Relaxed structures: amorphous Ge34Se41Te25

A learned potential made each cell by melting and quenching, and DFT then relaxed it at 0 K.

A cell of the glass, with its volume free (Ge34Se41Te25), relaxed in r2SCAN+rVV10:
100
Lattice="14.6339 0 0 0 14.6339 0 0 0 14.6339" pbc="T T T"
Te 9.45 1.171 0.086
Ge 0.187 8.777 0.206
Ge 12.906 5.593 0.384
Ge 7.292 14.347 0.494
Se 2.453 8.452 0.82
Se 3.684 12.277 0.851
Ge 6.548 4.885 0.987
Ge 14.38 2.144 1.094
Ge 1.615 13.713 1.243
Se 7.474 12.067 1.27
Te 7.965 8.501 1.779
Ge 10.21 6.936 2.012
Se 13.257 8.438 2.014
Ge 12.64 0.491 2.127
Ge 3.764 2.169 2.207
Ge 2.845 10.509 2.169
Se 0.657 4.046 2.288
Te 6.378 1.115 2.529
Te 8.626 4.629 2.64
Se 5.031 5.93 2.601
Se 11.124 11.341 2.935
Ge 8.894 12.26 3.111
Se 11.846 2.551 3.202
Se 2.395 0.334 3.333
Se 0.944 11.404 3.317
Ge 7.162 6.736 3.471
Se 4.442 9.593 3.705
Se 9.616 14.417 3.855
Ge 4.666 13.958 3.952
Ge 13.757 3.651 4.056
Ge 14.175 7.491 4.063
Se 1.767 6.707 4.179
Te 4.626 3.624 4.383
Se 13.544 14.027 4.479
Ge 11.386 12.994 4.62
Se 10.461 8.509 4.901
Se 7.702 11.149 4.869
Te 12.579 5.72 5.03
Ge 2.789 8.623 5.163
Ge 1.026 10.317 5.485
Se 13.646 9.147 5.676
Se 4.374 1.258 5.779
Se 0.352 2.51 5.763
Se 6.911 6.95 5.796
Ge 9.581 10.406 6.11
Ge 13.238 1.025 6.332
Te 10.866 1.919 6.599
Ge 9.17 7.408 6.563
Te 4.6 11.973 6.58
Se 11.122 12.083 6.794
Se 7.828 14.27 6.863
Se 3.923 7.955 7.151
Te 2.419 13.528 7.155
Ge 6.252 1.334 7.333
Se 9.907 5.27 7.278
Se 7.184 3.47 7.603
Te 0.811 11.431 7.82
Te 3.235 3.99 8.122
Se 8.942 9.199 8.102
Ge 6.258 13.084 8.26
Se 13.565 0.039 8.435
Te 2.235 6.51 8.392
Ge 11.753 1.593 9.133
Ge 5.605 4.384 9.209
Se 12.518 7.294 9.19
Se 5.348 0.381 9.33
Ge 11.248 5.279 9.336
Se 13.001 3.714 9.423
Se 5.949 6.639 9.789
Ge 8.437 7.005 9.929
Se 7.128 11.643 9.907
Te 9.419 0.623 10.31
Te 2.298 0.688 10.508
Te 12.683 10.568 10.656
Te 2.586 9.022 10.88
Se 9.686 5.13 11.072
Se 6.016 3.125 11.175
Te 3.699 11.519 11.178
Te 1.264 12.863 11.273
Ge 12.419 8.129 11.386
Ge 7.658 13.479 11.417
Te 8.254 8.879 11.938
Te 0.447 2.088 11.977
Se 3.19 5.726 12.507
Ge 10.337 14.43 12.649
Ge 5.298 4.703 12.786
Ge 4.066 8.031 12.838
Se 9.29 12.32 12.759
Te 14.326 6.94 12.947
Ge 10.494 8.215 12.917
Te 12.917 13.963 12.918
Ge 12.683 11.342 13.109
Te 5.66 14.115 13.12
Se 6.833 6.302 13.756
Te 12.66 3.121 13.932
Se 0.252 10.988 14.022
Se 10.499 6.166 14.222
Te 1.996 1.684 14.332
Se 5.54 3.06 14.546
Se 11.26 9.901 14.451

A cell of the glass, with its volume free (Ge34Se41Te25), relaxed in r2SCAN+rVV10:
100
Lattice="14.5392 0 0 0 14.5392 0 0 0 14.5392" pbc="T T T"
Ge 6.02 0.516 0.044
Ge 5.201 8.586 0.096
Te 7.321 2.824 0.169
Te 14.029 3.835 0.259
Se 3.963 6.568 0.325
Te 1.053 14.534 0.401
Se 9.611 9.719 0.468
Ge 7.381 11.102 0.621
Te 0.854 11.846 1.199
Te 0.132 8.378 1.517
Ge 9.592 14.054 1.462
Ge 8.43 7.939 1.565
Se 3.678 2.999 1.749
Se 4.814 13.881 1.808
Te 10.311 2.113 1.904
Ge 12.907 12.133 1.998
Ge 2.888 0.786 2.089
Se 6.338 8.991 2.208
Te 11.602 5.465 2.681
Se 6.44 5.217 3.147
Te 11.664 10.14 3.165
Se 12.811 14.12 3.282
Te 8.857 12.317 3.412
Ge 5.276 3.196 3.531
Te 6.951 1.154 3.568
Te 9.626 7.164 3.77
Se 1.174 4.634 4.102
Se 1.855 0.569 4.25
Ge 9.411 1.842 4.424
Se 12.884 2.37 4.78
Se 3.63 7.712 4.855
Ge 11.672 4.402 5.083
Ge 5.664 6.475 5.053
Se 4.856 12.279 5.088
Ge 2.061 2.757 5.224
Se 6.993 8.488 5.292
Te 14.063 7.677 5.406
Ge 7.093 12.927 5.437
Ge 12.12 13.434 5.438
Ge 1.816 6.379 5.632
Se 4.334 3.318 5.714
Se 9.427 3.849 5.706
Te 12.338 10.839 5.762
Se 10.154 0.165 6.076
Te 1.811 10.625 6.181
Ge 4.127 14.376 6.363
Te 12.974 5.702 6.945
Se 8.17 11.283 6.89
Te 6.924 0.553 7.026
Ge 13.542 1.789 7.003
Se 13.859 14.004 6.979
Se 6.291 5.502 7.151
Se 9.958 7.224 7.28
Se 1.215 2.551 7.447
Ge 7.604 7.498 7.367
Se 2.025 5.999 7.93
Ge 3.664 11.146 7.92
Ge 0.667 9.285 8.286
Ge 6.226 10.773 8.271
Se 3.373 13.406 8.493
Se 11.93 2.668 8.616
Ge 4 7.488 8.563
Te 10.204 13.063 8.822
Se 13.606 11.2 8.989
Te 4.232 2.606 9.225
Se 6.882 8.667 9.295
Ge 7.774 14.017 9.257
Ge 10.483 7.547 9.585
Se 12.868 7.541 9.941
Te 2.89 9.752 9.989
Se 10.055 9.783 10.29
Se 0.54 4.466 10.354
Ge 12.466 9.847 10.512
Te 6.408 12.185 10.482
Se 8.066 1.431 10.587
Ge 12.109 1.565 10.743
Ge 2.937 4.36 10.71
Se 9.471 5.785 10.792
Se 4.085 6.402 10.857
Se 11.28 13.878 10.969
Ge 5.83 2.011 11.167
Ge 11.775 5.164 11.62
Se 14.189 1.14 11.896
Se 10.838 2.83 12.368
Te 4.588 0.162 12.51
Ge 0.506 3.374 12.476
Se 1.014 7.359 12.482
Te 6.128 4.154 12.608
Se 13.215 10.381 12.732
Te 6.584 9.674 12.752
Se 2.803 3.501 12.935
Ge 9.101 8.045 12.859
Ge 13.625 8.197 13.627
Te 11.523 6.715 13.925
Ge 12.501 1.683 14.167
Se 8.023 13.725 14.158
Se 8.03 6.311 14.485
Ge 2.161 8.062 14.454
Se 3.377 10.11 14.458
Te 11.372 12.807 14.527

A cell of the glass, with its volume free (Ge34Se41Te25), relaxed in r2SCAN+rVV10:
100
Lattice="14.6535 0 0 0 14.6535 0 0 0 14.6535" pbc="T T T"
Se 3.129 6.183 0.141
Se 10.365 0.432 0.157
Se 8.523 4.562 0.239
Te 14.313 0.398 0.321
Se 0.111 9.482 0.473
Te 11.056 7.469 0.664
Se 11.986 3.652 1.278
Te 11.902 11.562 1.282
Te 6.539 13.844 1.296
Ge 12.194 1.285 1.473
Ge 13.346 7.91 1.665
Se 5.547 2.451 1.855
Se 6.131 6.518 1.961
Ge 9.005 14.463 1.988
Se 1.037 1.639 2.064
Ge 9.773 3.787 2.142
Se 14.406 5.808 2.188
Ge 2.041 6.231 2.265
Se 6.123 10.119 2.715
Te 9.731 12.019 2.87
Ge 5.404 4.51 3.017
Se 2.669 8.543 3.004
Ge 5.142 8.128 3.381
Se 9.76 5.7 3.596
Te 8.964 1.837 3.655
Se 12.324 0.726 3.813
Te 2.936 4.363 3.792
Se 0.386 12.77 3.837
Ge 0.061 0.466 3.929
Te 13.469 9.063 4.098
Ge 2.671 11.976 4.182
Te 6.4 13.595 4.231
Te 10.654 9.512 4.98
Ge 5.806 10.986 5.026
Ge 11.537 12.12 4.982
Te 3.827 14.27 5.051
Se 6.252 4.233 5.215
Te 12.758 4.687 5.489
Ge 8.498 4.983 5.482
Ge 2.563 8.433 5.538
Se 8.054 9.966 5.816
Ge 13.763 7.083 5.942
Te 5.033 7.768 5.96
Se 1.428 6.474 6.071
Te 0.939 1.427 6.203
Se 1.974 10.526 6.444
Te 9.737 13.376 6.641
Se 8.764 6.913 6.876
Ge 13.943 10.593 7.001
Se 9.264 3.37 7.058
Ge 13.894 3.166 7.31
Ge 8.528 11.345 7.689
Te 13.518 8.257 8.224
Se 6.852 0.756 8.251
Se 12.242 1.711 8.321
Ge 9.449 5.298 8.467
Se 6.35 11.633 8.482
Te 5.7 4.843 8.743
Se 3.342 2.079 8.803
Se 14.087 12.188 8.863
Te 0.559 4.53 9.125
Se 3.228 13.021 9.135
Ge 9.283 0.786 9.156
Se 11.708 5.472 9.223
Te 10.234 10.138 9.359
Ge 5.592 2.398 9.468
Ge 11.14 12.811 9.811
Ge 11.514 3.241 10.026
Se 2.661 9.518 9.97
Ge 6.472 13.517 10.056
Ge 2.67 0.373 10.259
Te 6.653 8.207 10.289
Se 0.33 0.535 10.446
Te 7.86 5.691 10.654
Se 9.314 2.782 10.784
Se 8.878 13.599 10.854
Ge 3.037 11.594 11.019
Ge 0.198 2.816 11.089
Ge 13.978 11.534 11.156
Se 2.949 6.193 11.283
Se 13.406 9.228 11.32
Ge 8.796 9.179 11.483
Ge 5.506 1.862 11.89
Ge 2.607 8.412 12.047
Se 12.696 2.948 12.052
Te 10.068 7.049 12.13
Se 12.161 12.684 12.108
Se 3.715 0.371 12.39
Te 5.19 11.536 12.474
Se 1.24 12.041 12.523
Se 1.73 3.063 12.905
Se 5.388 3.996 12.969
Ge 0.278 8.443 12.975
Ge 1.628 5.391 13.086
Se 14.084 6.225 13.065
Te 7.481 0.831 13.273
Se 8.73 10.589 13.371
Te 4.301 9.256 13.829
Ge 11.153 9.982 13.819
Ge 6.803 2.992 14.592

A cell of the glass, with its volume free (Ge34Se41Te25), relaxed in r2SCAN+rVV10:
100
Lattice="14.5924 0 0 0 14.5924 0 0 0 14.5924" pbc="T T T"
Ge 9.971 2.486 0.091
Se 4.46 8.349 0.154
Ge 1.914 3.982 0.305
Se 1.461 6.515 0.262
Se 7.881 10.002 0.359
Ge 13.793 11.369 0.568
Se 0.509 13.319 0.593
Se 11.016 0.688 1.487
Ge 8.243 5.695 1.729
Se 8.705 3.355 1.899
Se 10.077 7.241 1.881
Ge 8.567 14.235 2.243
Ge 2.729 6.777 2.593
Se 2.59 10.184 2.553
Te 5.598 13.348 2.638
Se 13.402 10.62 2.767
Te 13.957 2.878 2.949
Te 5.481 3.368 3.076
Se 9.319 11.905 3.058
Te 2.846 4.094 3.338
Se 6.175 9.321 3.519
Ge 11.734 1.764 3.581
Se 0.373 6.885 3.55
Te 6.707 5.716 3.851
Ge 0.849 11.1 3.879
Ge 7.093 11.512 3.909
Se 1.141 13.457 4.142
Ge 4.008 9.788 4.42
Se 12.136 14.153 4.524
Se 7.942 0.422 4.774
Te 11.802 7.335 4.872
Te 10.418 3.582 5.098
Ge 0.169 3.612 5.375
Se 3.533 7.711 5.525
Ge 1.15 7.857 5.545
Te 9.111 7.893 5.503
Ge 9.591 13.024 5.53
Se 4.225 0.816 5.667
Ge 2.809 13.49 5.815
Se 0.489 10.118 5.989
Se 4.183 11.531 6.062
Se 7.464 11.673 6.311
Ge 9.047 1.756 6.351
Te 12.753 5.304 6.541
Se 11.216 10.771 6.627
Ge 12.425 0.192 6.823
Se 13.795 2.07 7.117
Ge 9.053 5.75 7.241
Ge 8.989 9.886 7.46
Te 0.337 6.71 7.731
Se 10.205 0.212 7.81
Te 7.034 2.567 7.806
Ge 3.424 1.325 7.891
Se 6.072 8.509 7.887
Te 6.458 5.922 7.967
Se 1.876 14.07 7.95
Te 2.499 3.743 8.069
Se 13.547 13.22 8.22
Ge 12.091 11.403 8.708
Te 4.52 12.839 8.991
Se 10.713 3.289 9.06
Te 10.253 7.265 9.131
Te 13.748 9.556 9.616
Te 6.969 11.862 9.822
Ge 8.603 2.668 9.925
Ge 5.824 9.534 10.021
Te 4.678 0.773 10.13
Te 13.851 3.091 10.552
Ge 10.386 5.152 10.571
Te 10.292 11.785 10.573
Te 3.39 3.893 10.714
Te 3.268 7.075 10.87
Se 3.576 9.725 10.861
Se 8.721 0.56 11.006
Se 1.311 12.514 11.439
Se 8.284 4.366 11.534
Se 7.064 8.388 11.672
Ge 14.143 10.976 11.714
Ge 12.428 4.771 11.904
Se 13.845 6.628 12.077
Se 12.721 0.017 12.232
Ge 1.191 3.47 12.32
Ge 12.139 12.3 12.3
Se 10.739 8.205 12.714
Ge 0.367 14.127 12.919
Se 2.007 1.179 12.977
Te 4.657 11.803 13.097
Ge 8.374 0.986 13.309
Ge 3.459 6.639 13.463
Ge 6.051 9.599 13.47
Se 0.076 9.627 13.676
Se 4.217 4.431 13.903
Se 6.078 1.158 14.049
Te 8.683 13.078 14.011
Se 7.543 6.258 14.124
Ge 12.747 7.619 14.082
Te 11.956 4.163 14.395
Ge 9.15 8.005 14.418
Se 11.547 11.64 14.516
Ge 6.141 13.373 14.573

A cell of the glass, with its volume free (Ge34Se41Te25), relaxed in r2SCAN+rVV10:
100
Lattice="14.5257 0 0 0 14.5257 0 0 0 14.5257" pbc="T T T"
Te 2.208 11.514 0.123
Ge 0.913 0.862 0.193
Ge 7.123 2.902 0.22
Se 10.824 0.936 0.32
Se 5.342 4.487 0.288
Ge 7.962 12.584 0.53
Se 5.483 12.908 0.591
Ge 10.65 3.239 0.919
Te 12.443 11.877 1.163
Ge 14.49 2.899 1.354
Te 8.345 7.15 1.395
Ge 13.312 9.419 1.432
Ge 8.972 0.105 1.574
Te 1.702 4.944 1.678
Te 4.146 7.89 1.785
Se 11.641 7.754 1.857
Te 8.416 10.427 1.901
Ge 6.06 6.093 1.959
Te 1.669 13.858 2.17
Se 7.354 1.737 2.273
Se 0.732 9.72 2.9
Ge 10.584 11.474 2.972
Se 10.577 3.794 3.234
Te 3.425 3.491 3.323
Ge 8.959 5.599 3.421
Ge 1.77 1.415 3.668
Se 14.073 2.458 3.719
Te 10.294 14.06 3.806
Se 6.344 13.196 4.025
Ge 11.594 8.053 4.182
Ge 4.501 8.807 4.223
Te 6.548 4.962 4.268
Ge 1.162 4.781 4.446
Te 3.235 11.17 4.369
Ge 0.759 8.434 4.932
Se 11.508 10.314 4.909
Se 6.646 9.106 5.041
Te 13.884 13.033 5.072
Se 9.866 6.857 5.245
Se 13.491 6.897 5.159
Te 2.917 6.968 5.432
Ge 8.09 13.941 5.403
Se 2.868 0.542 5.563
Ge 6.001 11.442 5.839
Se 8.093 1.794 5.988
Te 11.594 1.957 6.434
Ge 0.832 14.372 6.69
Ge 2.473 10.997 6.907
Se 0.536 9.627 6.972
Te 8.491 11.939 7.115
Te 12.086 13.121 7.181
Te 14.223 2.081 7.528
Se 8.944 4.711 7.584
Ge 4.315 2.141 7.689
Se 5.761 6.293 7.924
Se 5.359 14.382 7.936
Se 4.412 10.122 7.962
Se 2.031 5.106 8.087
Ge 7.364 1.067 8.187
Se 12.61 5.053 8.231
Se 1.958 12.926 8.243
Ge 10.815 3.448 8.46
Te 12.55 10.678 8.504
Se 10.189 7.884 8.954
Ge 7.233 4.899 9.194
Ge 3.762 6.395 9.247
Ge 9.126 10.114 9.2
Se 2.639 1.465 9.448
Te 9.364 14.4 9.407
Se 6.255 2.749 9.594
Ge 1.923 3.625 9.959
Te 3.334 8.88 9.969
Ge 13.265 5.307 10.482
Se 7.113 9.72 10.531
Te 11.006 11.46 10.619
Te 10.216 2.224 10.672
Se 0.17 7.148 10.68
Ge 9.723 7.005 11.043
Se 14.427 3.334 11.207
Se 0.697 11.096 11.2
Se 7.631 5.841 11.342
Te 3.684 4.917 11.456
Se 4.888 13.074 11.473
Se 11.259 5.247 11.778
Ge 1.631 13.171 12.329
Ge 8.088 9.893 12.636
Ge 1.297 6.175 12.668
Se 8.668 12.259 12.831
Se 6.973 1.37 12.937
Se 2.829 8.119 12.934
Se 10.008 8.484 12.88
Ge 1.106 9.77 13.074
Ge 4.744 11.183 13.236
Se 14.028 14.293 13.246
Ge 5.071 14.503 13.287
Te 3.155 1.744 13.672
Se 13.74 8.513 13.791
Se 9.017 4.133 14.002
Se 6.491 9.291 14.268
Te 12.829 4.287 14.478

A cell of the glass, with its volume free (Ge34Se41Te25), relaxed in r2SCAN+rVV10:
100
Lattice="14.5676 0 0 0 14.5676 0 0 0 14.5676" pbc="T T T"
Se 8.318 3.475 0.298
Ge 6.642 11.437 0.305
Te 12.163 3.594 0.361
Ge 13.277 6.902 0.581
Te 11.929 12.206 0.555
Se 0.2 0.634 0.813
Te 4.608 2.386 0.765
Se 10.819 7.121 0.846
Se 9.674 10.944 0.762
Ge 0.917 9.511 1.119
Se 7.462 13.846 1.102
Se 4.585 9.051 1.362
Ge 5.067 14.434 1.414
Ge 5.429 6.84 1.841
Te 1.136 11.974 1.821
Se 7.629 7.5 2.401
Se 10.671 13.811 2.411
Se 0.86 3.941 2.731
Se 1.156 7.909 2.829
Ge 0.242 1.665 2.989
Ge 7.772 2.853 3.305
Se 4.385 5.409 3.445
Te 12.139 9.908 3.469
Ge 7.423 13.378 3.539
Ge 13.983 11.742 3.792
Te 4.925 13.933 4.003
Se 9.551 4.492 4.111
Se 8.402 11.239 4.061
Ge 12.411 13.716 4.062
Se 12.78 1.524 4.187
Te 1.858 0.173 4.287
Te 9.072 0.649 4.376
Ge 8.051 6.287 4.399
Ge 13.897 8.226 4.412
Se 12.807 6.055 4.484
Ge 0.299 4.895 4.893
Se 4.719 9.77 5.031
Ge 5.945 5.378 5.255
Ge 7.031 10.057 5.617
Se 1.872 6.481 5.725
Te 6.528 2.818 5.811
Se 0.701 11.345 5.763
Te 2.797 2.557 6.042
Se 11.256 12.976 6.035
Te 8.696 8.081 6.185
Se 0.38 3.179 6.576
Ge 0.275 9.069 6.597
Se 11.039 2.368 6.883
Ge 3.108 5.03 7.229
Ge 4.363 10.675 7.207
Se 5.183 6.308 7.274
Ge 11.787 0.161 7.515
Ge 8.706 2.705 7.53
Te 12.303 9.638 7.66
Te 3.157 12.95 7.705
Se 6.677 11.048 7.767
Se 14.144 0.075 7.904
Se 13.255 5.552 8.112
Se 3.021 9.235 8.59
Te 8.11 0.53 8.801
Se 8.918 4.618 8.84
Se 4.65 1.694 9.05
Ge 12.011 7.369 9.378
Se 13.806 10.753 9.406
Ge 13.354 13.085 9.54
Se 2.576 5.551 9.551
Se 11.064 13.808 9.595
Ge 0.256 5.612 9.848
Ge 11.079 3.721 9.854
Te 9.341 9.579 10.036
Te 4.605 12.744 10.094
Ge 6.506 1.743 10.486
Ge 3.986 10.125 10.584
Te 2.667 1.932 10.683
Se 5.673 8.496 10.721
Se 14.067 7.675 10.881
Te 14.22 1.421 11.647
Se 6.581 3.875 11.553
Se 10.106 2.005 11.673
Te 10.455 5.827 11.678
Ge 7.456 9.606 11.806
Te 0.136 13.185 11.807
Se 14.421 4.35 11.87
Te 11.341 9.845 11.935
Ge 2.83 14.121 11.952
Se 2.505 10.261 12.443
Se 7.046 11.816 12.417
Se 6.6 0.436 12.48
Ge 12.976 6.166 12.655
Ge 10.118 3.702 13.282
Te 10.992 14.263 13.338
Ge 6.522 2.562 13.561
Se 7.904 8.158 13.614
Te 2.588 6.251 13.696
Ge 12.964 1.339 13.977
Te 5.245 5.734 14.032
Ge 10.083 8.934 14.075
Se 13.658 9.166 14.236
Ge 2.821 8.757 14.336
Te 4.069 12.567 14.528
